Relaxed structures: Ag3VSe4

The V and Ag atoms of Ag3VSe4 were arranged in different patterns on the sites that they share. All patterns used one cell of 16 atoms with 8 of these sites, and the atoms and the lattice relaxed.

Ag3VSe4 (P-43m), relaxed in PBEsol (VASP):
{"group": "P-43m", "cell": {"a": 6.04}, "sites": [["Ag", "3c", 0, 0.5, 0.5], ["Se", "4e", 0.2719, 0.2719, 0.2719], ["V", "1b", 0.5, 0.5, 0.5]]}

Ag3VSe4 (P-42m), relaxed in PBEsol (VASP):
{"group": "P-42m", "cell": {"a": 5.721, "c": 5.743}, "sites": [["Ag", "1a", 0, 0, 0], ["Ag", "2e", 0, 0.5, 0], ["Se", "4n", 0.2495, 0.2495, 0.3029], ["V", "1c", 0, 0, 0.5]]}
